Relaxed structures from a DFT study of an adatom of Bi on free-standing monolayer PdSe2 (pentagonal)

They can include metastable forms and reference structures, such as a clean host or a free molecule. Learned potentials proposed many of the starting structures, and made any amorphous part.

A slab (BiPd24Se48, charge -1), relaxed in rev-vdW-DF2:
73
Lattice="17.0348 11.7633 0 -17.0348 11.7633 0 0 0 18" pbc="T T F"
Se -2.799 4.351 7.434
Se -6.959 7.327 7.386
Se 2.855 10.216 7.431
Se -2.853 10.259 7.432
Se 8.474 16.106 7.42
Se -1.205 7.276 7.467
Se -8.581 10.276 7.532
Se -1.252 13.213 7.528
Se 4.46 13.169 7.474
Se 4.48 7.258 7.555
Se 10.149 13.117 7.591
Se -6.967 13.217 7.627
Se 2.808 16.114 7.557
Se 2.851 4.321 7.661
Se 8.556 10.194 7.683
Se 4.382 19.081 7.677
Se -1.2 1.291 7.846
Se 10.155 7.294 7.804
Se -8.546 16.112 7.759
Se -2.84 16.19 7.781
Se -12.864 13.194 7.935
Se -14.321 10.205 8.129
Se -1.194 19.134 8.088
Pd -9.149 6.587 8.221
Pd -3.456 6.594 8.169
Pd -6.328 9.543 8.208
Pd -0.629 9.535 8.199
Pd 2.233 12.449 8.217
Pd 10.703 15.426 8.186
Pd 2.245 6.596 8.27
Pd 5.054 9.522 8.296
Se 14.393 10.226 8.261
Pd -3.468 12.473 8.288
Pd 7.9 12.46 8.323
Pd 5.051 15.404 8.266
Pd -0.637 3.654 8.383
Pd -9.189 12.484 8.407
Pd -0.616 15.393 8.439
Pd 5.021 3.651 8.539
Pd 7.896 6.592 8.495
Pd -12.006 9.518 8.518
Pd -6.308 15.41 8.486
Pd 10.755 9.539 8.582
Pd 13.549 12.485 8.606
Pd 2.236 18.273 8.554
Pd -3.448 18.367 8.713
Se -5.703 5.913 8.892
Se -4.089 8.827 8.934
Se -4.117 3.048 9.001
Se 1.597 8.842 8.976
Se 0.008 11.749 8.986
Se 5.656 11.779 9.05
Se 7.286 14.718 9.007
Se 0.032 5.909 9.053
Se -9.725 8.808 9.072
Se -5.69 11.743 9.054
Pd -14.88 12.372 9.123
Se 1.639 14.647 9.079
Se 5.702 17.621 9.077
Se 5.639 5.909 9.194
Se 7.234 8.836 9.193
Se -4.076 14.663 9.195
Pd -0.505 21.19 9.239
Se -11.387 11.769 9.255
Se 11.297 11.824 9.303
Se -9.786 14.686 9.285
Se -5.703 17.618 9.348
Se 0.048 17.529 9.399
Se -4.136 20.573 9.548
Se 1.764 20.369 9.686
Se 1.318 2.87 9.785
Bi -1.105 1.66 10.557
Se 0.494 23.018 10.614

A slab (BiPd60Se120, charge -1), relaxed in r2SCAN+rVV10:
181
Lattice="33.8549 0 0 0 29.2301 0 0 0 18" pbc="T T F"
Se 31.028 10.16 7.348
Se 4.434 13.079 7.329
Se 32.629 13.096 7.335
Se 2.812 16.014 7.329
Se 25.363 4.296 7.447
Se 21.331 7.237 7.412
Se 26.975 7.244 7.363
Se 2.811 10.145 7.36
Se 14.079 10.151 7.444
Se 19.723 10.167 7.408
Se 25.367 10.18 7.352
Se 10.063 13.073 7.39
Se 15.697 13.085 7.413
Se 21.338 13.1 7.408
Se 26.982 13.111 7.378
Se 8.456 16.003 7.358
Se 14.095 16.009 7.404
Se 19.739 16.025 7.44
Se 31.014 16.049 7.415
Se 10.062 18.943 7.386
Se 15.707 18.942 7.426
Se 4.418 18.95 7.415
Se 14.097 21.865 7.437
Se 15.682 1.397 7.503
Se 21.35 1.384 7.53
Se 14.068 4.306 7.51
Se 19.726 4.308 7.464
Se 31.072 4.312 7.512
Se 4.428 7.202 7.486
Se 10.037 7.217 7.511
Se 15.684 7.233 7.459
Se 32.666 7.208 7.496
Se 8.437 10.133 7.452
Se 25.381 16.047 7.459
Se 21.356 18.953 7.5
Se 32.621 18.981 7.525
Se 8.44 21.869 7.452
Se 19.755 21.871 7.516
Se 10.03 24.802 7.487
Se 15.701 24.792 7.477
Se 14.081 27.707 7.497
Se 19.752 27.699 7.54
Se 9.989 1.402 7.598
Se 8.394 4.279 7.644
Se 27 18.973 7.572
Se 2.792 21.862 7.586
Se 21.367 24.788 7.583
Se 8.397 27.716 7.604
Se 27.021 1.345 7.677
Se 2.819 4.297 7.658
Se 25.414 21.895 7.664
Se 4.367 24.804 7.747
Se 25.438 27.69 7.727
Se 31.048 21.944 7.8
Se 27.042 24.802 7.822
Se 32.656 1.285 7.935
Se 4.137 1.405 7.983
Pd 24.764 6.552 8.148
Pd 21.944 9.474 8.147
Pd 27.583 9.48 8.103
Pd 33.234 9.479 8.147
Pd 2.215 12.393 8.078
Pd 7.845 12.386 8.148
Pd 24.771 12.403 8.139
Pd 30.418 12.395 8.101
Pd 5.024 15.311 8.093
Pd 10.665 15.31 8.137
Pd 33.234 15.318 8.12
Pd 7.852 18.227 8.138
Se 32.683 24.859 8.142
Pd 16.296 3.626 8.248
Pd 21.941 3.631 8.24
Pd 13.476 6.543 8.25
Pd 19.122 6.548 8.196
Pd 30.423 6.555 8.197
Pd 5.012 9.462 8.179
Pd 10.655 9.461 8.221
Pd 16.3 9.468 8.194
Pd 13.484 12.39 8.177
Pd 19.126 12.397 8.171
Pd 16.306 15.315 8.173
Pd 21.95 15.32 8.194
Pd 27.595 15.322 8.187
Pd 2.215 18.215 8.174
Pd 13.488 18.238 8.163
Pd 19.131 18.246 8.22
Pd 10.663 21.163 8.176
Pd 16.307 21.166 8.209
Pd 13.482 24.086 8.214
Se 2.701 27.67 8.202
Pd 13.47 0.699 8.273
Pd 19.124 0.702 8.27
Pd 10.641 3.621 8.336
Pd 27.571 3.644 8.252
Pd 7.829 6.539 8.314
Pd 2.225 6.562 8.257
Pd 30.421 18.246 8.281
Pd 24.777 18.252 8.284
Pd 5.03 21.147 8.256
Pd 21.956 21.167 8.308
Pd 7.843 24.075 8.291
Pd 19.131 24.091 8.282
Pd 10.645 27.014 8.28
Pd 16.3 27.014 8.256
Se 31.232 27.71 8.34
Pd 7.788 0.703 8.413
Pd 24.773 0.705 8.375
Pd 27.609 21.165 8.441
Pd 21.954 27.017 8.354
Pd 4.981 3.631 8.51
Pd 33.227 3.635 8.454
Pd 33.255 21.14 8.451
Pd 24.785 24.101 8.457
Pd 2.227 24 8.598
Pd 5.002 26.993 8.584
Pd 27.62 27.026 8.622
Pd 30.386 0.721 8.682
Pd 30.435 24.104 8.736
Se 0.001 11.714 8.849
Se 1.606 14.615 8.839
Se 22.556 5.876 8.943
Se 28.184 5.894 8.913
Se 1.594 8.814 8.927
Se 18.522 8.782 8.939
Se 24.17 8.79 8.881
Se 29.8 8.803 8.879
Se 5.618 11.716 8.891
Se 11.264 11.705 8.935
Se 16.912 11.702 8.934
Se 22.561 11.699 8.905
Se 28.206 11.7 8.865
Se 7.231 14.619 8.871
Se 12.872 14.622 8.917
Se 18.518 14.622 8.939
Se 24.168 14.617 8.939
Se 29.82 14.61 8.9
Se 0.007 17.511 8.941
Se 5.637 17.525 8.889
Se 11.266 17.541 8.898
Se 16.906 17.542 8.943
Se 12.875 20.461 8.932
Se 16.903 0.012 9.018
Se 12.871 2.924 9.047
Se 18.515 2.938 9
Se 24.156 2.965 9.02
Se 11.266 5.862 9.041
Se 16.911 5.862 8.979
Se 7.206 8.785 8.997
Se 12.871 8.78 8.984
Se 22.554 17.533 8.999
Se 28.211 17.518 9.025
Se 7.257 20.436 8.952
Se 18.511 20.466 8.994
Se 11.266 23.385 8.961
Se 16.902 23.39 8.992
Se 12.869 26.304 9
Se 18.508 26.316 9.036
Se 11.261 0.003 9.057
Se 22.54 0.028 9.095
Se 29.771 3.04 9.071
Se 0.039 5.887 9.081
Se 5.608 5.888 9.093
Se 1.643 20.391 9.071
Se 24.155 20.458 9.099
Se 5.666 23.338 9.109
Se 22.544 23.385 9.115
Se 7.268 26.285 9.14
Pd 2.14 0.595 9.182
Se 7.211 2.92 9.224
Se 29.818 20.428 9.178
Se 24.143 26.327 9.198
Se 5.61 0.013 9.288
Se 28.188 23.354 9.335
Pd 33.363 26.897 9.296
Se 28.147 0.061 9.365
Se 0.049 23.258 9.425
Se 29.752 26.295 9.582
Se 1.764 26.081 9.728
Se 1.309 2.849 9.854
Bi 32.798 1.651 10.622
Se 0.493 28.711 10.671
